Relaxed crystal structures

Cs3TmS3 (C2/m), relaxed in r2SCAN+rVV10:
{"group": "C2/m", "cell": {"a": 9.385, "b": 14.107, "c": 8.43, "beta": 102.16}, "sites": [["Cs", "4g", 0, 0.179, 0], ["Cs", "4h", 0, 0.2586, 0.5], ["Cs", "4i", 0.3778, 0, 0.1402], ["Tm", "4i", 0.1715, 0, 0.6438], ["S", "4i", 0.0978, 0, 0.3286], ["S", "8j", 0.2002, 0.3552, 0.2256]]}

Sr3(SH)4S (P-3m1), relaxed in r2SCAN+rVV10:
{"group": "P-3m1", "cell": {"a": 4.485, "c": 15.611}, "sites": [["Sr", "1a", 0, 0, 0], ["Sr", "2d", "1/3", "2/3", 0.3916], ["H", "2d", "1/3", "2/3", 0.1778], ["H", "2d", "1/3", "2/3", 0.7869], ["S", "1b", 0, 0, 0.5], ["S", "2d", "1/3", "2/3", 0.0921], ["S", "2d", "1/3", "2/3", 0.701]]}

Pb2ZrS4 (Pbam), relaxed in r2SCAN+rVV10:
{"group": "Pbam", "cell": {"a": 7.331, "b": 12.158, "c": 3.881}, "sites": [["Pb", "4g", 0.108, 0.328, 0], ["Zr", "2b", 0, 0, 0.5], ["S", "4g", 0.2246, 0.0472, 0], ["S", "4h", 0.1176, 0.8019, 0.5]]}

Sr3(SH)4S (C2), relaxed in r2SCAN+rVV10:
{"group": "C2", "cell": {"a": 18.235, "b": 7.074, "c": 4.611, "beta": 106.38}, "sites": [["Sr", "2a", 0, 0, 0], ["Sr", "4c", 0.3549, -0.0837, 0.362], ["S", "2b", 0, 0.2261, 0.5], ["S", "4c", 0.3981, 0.1679, 0.9107], ["S", "4c", 0.2895, 0.6734, 0.7946], ["H", "4c", 0.3253, 0.2278, 0.8152], ["H", "4c", 0.3328, 0.5194, 0.8921]]}
